Relaxed surfaces of W (Im-3m)

Miller indices refer to the conventional cell with roughly a = 3.2 Å. A slab's termination, or an adsorbate's site, needn't be the most stable one. Unless it was free, the lattice is the bulk crystal's, which may come from another functional.

A (110) slab (W4), relaxed in r2SCAN:
4
Lattice="2.7443 0 0 -0.9148 2.5874 0 0 0 21.4622" pbc="T T F"
W 0 0 7.441
W 0.915 1.294 9.605
W 0 0 11.857
W 0.915 1.294 14.021

A (110) slab with O added as an adsorbate (OW24), relaxed in r2SCAN with the first 12 atoms held:
25
Lattice="3.6591 5.1747 0 -6.4034 2.5874 0 0 0 21.4622" pbc="T T F"
W 0 0 6.191
W -3.659 2.587 6.191
W -0.915 2.587 6.191
W 1.83 2.587 6.191
W -1.83 5.175 6.191
W 0.915 5.175 6.191
W -1.83 1.294 8.355
W 0.915 1.294 8.355
W -2.744 3.881 8.355
W 0 3.881 8.355
W 2.744 3.881 8.355
W -0.915 6.468 8.355
W -3.657 2.59 10.604
W -0.902 2.577 10.61
W -4.562 5.165 10.588
W -1.83 5.17 10.607
W 0.934 5.163 10.606
W -2.739 7.757 10.621
W 0.016 3.855 12.744
W -1.841 1.317 12.8
W -5.462 3.874 12.836
W -2.749 3.879 12.759
W -3.656 6.449 12.831
W -0.814 6.403 12.751
O -0.471 0.313 13.981

A (110) slab with O added as an adsorbate (OW24), relaxed in r2SCAN with the first 12 atoms held:
25
Lattice="3.6591 5.1747 0 -6.4034 2.5874 0 0 0 21.4622" pbc="T T F"
W 0 0 6.191
W -3.659 2.587 6.191
W -0.915 2.587 6.191
W 1.83 2.587 6.191
W -1.83 5.175 6.191
W 0.915 5.175 6.191
W -1.83 1.294 8.355
W 0.915 1.294 8.355
W -2.744 3.881 8.355
W 0 3.881 8.355
W 2.744 3.881 8.355
W -0.915 6.468 8.355
W 0 0 10.613
W -3.665 2.589 10.616
W -0.911 2.58 10.615
W 1.83 2.587 10.568
W -1.833 5.182 10.615
W 0.921 5.173 10.616
W -1.873 1.319 12.797
W -5.466 3.91 12.821
W -2.755 3.889 12.754
W 0.011 3.873 12.754
W 2.722 3.852 12.821
W -0.871 6.443 12.797
O 0 0 13.985
